Relaxed surfaces of Sn3Ge5Si2O20 (P2)

Miller indices refer to the conventional cell with roughly a = 4.8 Å, b = 13.8 Å, c = 4.4 Å, beta = 90.3°. A slab's termination, or an adsorbate's site, needn't be the most stable one. Unless it was free, the lattice is the bulk crystal's, which may come from another functional.

A (021) slab (15 Ge, 60 O, 6 Si and 9 Sn atoms), relaxed in r2SCAN with the first 30 atoms held:
90
Lattice="4.8199 0 0 0.1079 16.2852 0 0 0 24.8999" pbc="T T F"
O 1.503 6.209 10.837
O 4.115 14.29 10.845
Si 4.793 12.637 10.969
O 0.781 11.068 11.135
O 3.013 2.761 11.168
Sn 4.766 9.145 11.341
O 3.905 7.242 11.547
Ge 4.739 5.517 11.624
O 1.559 15.645 11.693
O 3.291 12.074 11.786
O 0.748 3.863 11.945
Sn 4.712 1.975 11.963
O 1.647 8.523 12.32
O 3.75 0.261 12.376
Ge 2.329 6.783 12.435
Ge 4.793 14.934 12.44
O 0.651 13.217 12.523
O 3.155 5.092 12.582
Ge 2.302 3.438 12.899
O 1.591 1.582 13.009
O 0.753 6.169 13.223
O 3.931 9.764 13.173
Si 2.383 16.232 13.271
O 3.207 14.553 13.398
Sn 2.356 12.651 13.584
O 3.857 2.749 13.685
O 1.421 10.777 13.814
O 0.908 15.551 13.93
Ge 2.329 9.153 13.952
O 3.012 7.408 14.063
O 0.319 13.489 6.941
O 4.201 0.054 6.951
O 1.35 8.674 7.142
O 3.812 10.129 7.332
O 3.336 5.144 7.591
Si 4.493 14.86 7.623
Sn 4.779 11.752 7.793
O 1.134 2.153 7.925
O 1.015 6.1 8.18
Ge 0.313 7.734 8.212
O 3.094 14.333 8.206
Sn 0.032 4.091 8.27
Ge 2.519 9.34 8.374
Ge 4.616 1.019 8.477
O 3.577 2.57 8.544
O 3.402 7.68 8.508
O 1.695 11.063 8.516
O 0.645 15.533 8.846
Ge 2.491 5.608 9.179
O 1.664 3.97 9.426
O 3.007 0.626 9.529
O 3.944 12.196 9.527
Si 2.217 2.274 9.559
O 0.928 8.639 9.608
Sn 2.35 15.033 9.905
O 4.028 5.108 10.005
O 3.154 9.837 10.14
O 1.424 13.118 10.091
O 0.743 1.601 10.18
Ge 2.357 11.512 10.258
O 1.504 3.865 14.507
Si 4.77 10.275 14.67
O 2.96 0.365 14.797
O 4.014 11.882 14.803
O 0.775 8.722 14.853
Sn 4.724 6.782 15.036
Ge 4.758 3.31 15.326
O 3.831 4.954 15.326
O 1.444 13.191 15.284
O 3.282 9.631 15.439
O 0.684 1.441 15.735
Sn 4.656 15.865 15.798
O 1.6 6.281 16.037
Ge 2.348 1.289 16.293
O 3.195 2.845 16.314
O 0.649 10.687 16.297
Ge 2.278 4.506 16.358
Ge 4.576 12.297 16.611
O 3.627 13.93 16.555
Si 1.972 13.852 16.679
O 4.069 7.539 16.791
O 1.423 15.358 16.805
O 0.784 3.726 16.871
Sn 2.34 9.992 17.143
O 3.446 0.394 17.295
Ge 2.592 6.919 17.436
O 3.398 11.507 17.715
O 1.065 12.93 17.683
O 2.78 5.279 17.974
O 1.902 8.393 18.168

A (031) slab (20 Ge, 80 O, 8 Si and 12 Sn atoms), relaxed in r2SCAN with the first 50 atoms held:
120
Lattice="4.8199 0 0 0.1619 19.0144 0 0 0 26.6045" pbc="T T F"
O 3.119 10.666 11.029
Sn 4.766 2.705 11.08
O 3.804 0.943 11.152
Ge 2.437 12.4 11.26
O 0.801 4.56 11.429
Ge 4.793 6.245 11.436
O 1.529 14.019 11.44
Sn 2.464 15.902 11.579
O 3.959 7.953 11.696
O 3.315 17.804 11.767
Sn 4.82 9.859 11.863
Si 2.329 0.462 11.968
O 1.645 2.116 12.03
O 0.835 11.785 12.036
Si 4.847 13.356 12.178
Ge 2.356 3.958 12.283
O 3.209 5.642 12.293
O 4.169 15.003 12.378
Ge 2.383 7.33 12.477
O 1.016 18.68 12.483
O 1.7 9.059 12.703
O 3.911 3.13 12.919
O 3.345 12.646 12.87
O 0.807 6.574 13.132
O 1.612 16.166 13.473
O 3.013 0.59 13.619
O 3.985 10.11 13.781
O 0.704 13.623 13.815
O 1.503 4.037 13.965
Ge 4.847 15.324 14.067
O 3.065 7.626 14.196
Sn 4.874 18.679 14.246
O 3.912 16.917 14.318
Ge 2.383 9.36 14.426
O 0.748 1.52 14.596
Ge 4.739 3.205 14.603
O 1.475 10.979 14.607
Sn 2.41 12.861 14.746
O 3.905 4.913 14.862
O 3.261 14.764 14.933
Sn 4.766 6.819 15.03
Si 2.437 16.436 15.135
O 0.781 8.745 15.202
O 1.753 18.091 15.196
Si 4.793 10.316 15.345
Ge 2.302 0.918 15.449
O 3.155 2.602 15.459
O 4.115 11.963 15.545
Ge 2.329 4.29 15.644
O 0.962 15.64 15.649
O 1.428 3.369 7.169
O 0.767 0.661 7.353
O 3.306 6.673 7.378
O 3.988 16.284 7.445
O 1.488 10.115 7.67
O 3.241 13.692 7.739
Ge 0.122 2.267 7.769
O 3.851 3.877 7.859
Sn 4.851 5.636 7.963
O 1.591 17.029 8.133
O 0.951 7.547 8.2
Ge 2.645 15.342 8.153
O 3.249 1.716 8.347
O 4.022 11.023 8.439
Ge 0.18 9.233 8.481
Sn 2.409 18.917 8.472
O 0.935 14.813 8.646
Si 2.368 3.491 8.672
Sn 4.764 12.946 8.768
O 1.744 5.152 8.854
Si 4.91 16.457 8.853
Ge 2.52 6.966 9.04
O 3.343 8.731 9.047
Ge 2.45 10.439 9.19
O 4.217 18.092 9.179
O 0.961 2.625 9.356
O 1.725 12.152 9.505
O 4.025 6.125 9.792
O 3.443 15.671 9.755
O 0.935 9.612 10.071
O 1.496 0.187 10.334
O 3.089 3.577 10.361
O 0.797 16.674 10.545
O 4.024 13.167 10.635
O 1.593 7.067 10.775
Ge 4.887 18.342 10.898
O 1.603 6.007 15.973
O 3.296 9.586 16.007
O 3.869 0.139 16.146
O 0.758 3.527 16.276
O 1.466 13.058 16.529
O 3.167 16.583 16.708
O 3.859 7.087 16.862
O 0.64 10.513 16.993
O 1.421 1.069 17.075
O 3.012 4.559 17.383
Ge 4.717 12.167 17.397
O 3.754 13.782 17.597
Sn 4.788 15.557 17.572
Ge 2.281 6.263 17.766
Sn 2.407 9.734 17.825
Ge 4.704 0.234 17.904
O 0.88 17.462 17.872
O 1.323 7.951 18.025
Si 2.158 13.298 18.044
Sn 4.784 3.851 18.125
O 3.113 11.63 18.149
O 3.799 2.019 18.264
Si 4.523 7.405 18.389
O 1.629 14.872 18.384
Ge 2.56 17.123 18.354
O 0.684 5.748 18.495
Ge 2.114 1.517 18.727
O 3.284 18.752 18.67
O 3.953 8.938 18.768
O 0.934 12.479 18.834
O 1.488 3.128 19.153
O 3.329 6.53 19.187
O 3.726 16.178 19.208
O 0.823 0.526 19.436

A (010) slab (5 Ge, 20 O, 2 Si and 3 Sn atoms), relaxed in r2SCAN with the first 12 atoms held:
30
Lattice="4.3899 0 0 -0.0592 4.8196 0 0 0 26.8689" pbc="T T F"
Ge 2.195 0 11.162
O 1.14 1.571 11.32
O 3.191 3.248 11.32
O 3.18 0.846 12.573
O 1.151 3.973 12.573
Ge 2.165 2.41 12.665
Sn 0 0 14.065
O 1.139 1.715 14.069
O 3.191 3.105 14.069
Ge 2.165 2.41 15.479
O 3.17 0.82 15.573
O 1.161 3.999 15.573
O 3.05 1.201 7.082
O 1.281 3.619 7.082
Si 2.165 2.41 7.746
Sn 0 0 8.158
O 1.046 1.63 8.692
O 3.285 3.19 8.692
O 3.349 0.848 9.911
O 0.981 3.972 9.911
Ge -0.03 2.41 10.154
Si 2.195 0 16.774
O 1.175 1.479 16.777
O 3.155 3.34 16.777
O 3.167 0.757 18.114
O 1.164 4.063 18.114
Sn -0.03 2.41 18.331
Ge 2.195 0 19.444
O 1.086 1.311 19.85
O 3.244 3.508 19.85

A (010) slab (10 Ge, 40 O, 4 Si and 6 Sn atoms), relaxed in r2SCAN with the first 20 atoms held:
60
Lattice="4.3899 0 0 -0.1185 9.6391 0 0 0 28.1531" pbc="T T F"
Ge 2.165 2.41 12.678
Ge 2.106 7.229 12.678
O 3.17 0.82 12.772
O 1.161 3.999 12.772
O 3.111 5.64 12.772
O 1.101 8.819 12.772
Si 2.195 0 14.004
O 1.185 1.49 13.971
O 3.145 3.33 13.971
Si 2.136 4.82 14.004
O 1.126 6.309 13.971
O 3.086 8.149 13.971
O 3.183 0.69 15.33
O 1.148 4.13 15.33
O 3.123 5.509 15.33
O 1.089 8.949 15.33
Sn -0.03 2.41 15.425
Sn -0.089 7.229 15.425
Ge 2.195 0 16.732
Ge 2.136 4.82 16.732
O 3.431 1.034 7.079
O 0.899 3.786 7.079
Ge -0.03 2.41 7.643
O 1.169 6.307 8.329
O 3.043 8.151 8.329
Ge 2.515 0.102 8.44
Ge 1.816 4.718 8.44
O 1.24 1.503 8.571
O 3.091 3.317 8.571
O 3.11 5.623 9.709
Ge 2.106 7.229 9.656
O 1.102 8.836 9.709
O 3.315 0.956 9.827
O 1.015 3.863 9.827
Ge 2.165 2.41 9.968
O 1.102 6.542 11.215
O 3.11 7.917 11.215
O 1.15 1.676 11.294
O 3.18 3.144 11.294
Sn 4.291 4.9 11.277
Sn -0.079 9.558 11.277
O 1.179 1.573 16.925
O 3.152 3.247 16.925
O 1.126 6.405 16.882
O 3.086 8.054 16.882
O 3.091 5.766 18.045
O 1.121 8.692 18.045
O 3.14 0.922 18.076
O 1.19 3.897 18.076
Si 2.106 7.229 18.154
Si 2.165 2.41 18.315
Sn 0.108 0.162 19.336
Sn 4.222 4.658 19.336
O 1.102 6.467 19.402
O 3.11 7.992 19.402
O 1.197 1.729 19.541
O 3.134 3.09 19.541
Ge -0.089 7.229 20.524
O 3.762 5.67 21.061
O 0.45 8.789 21.061
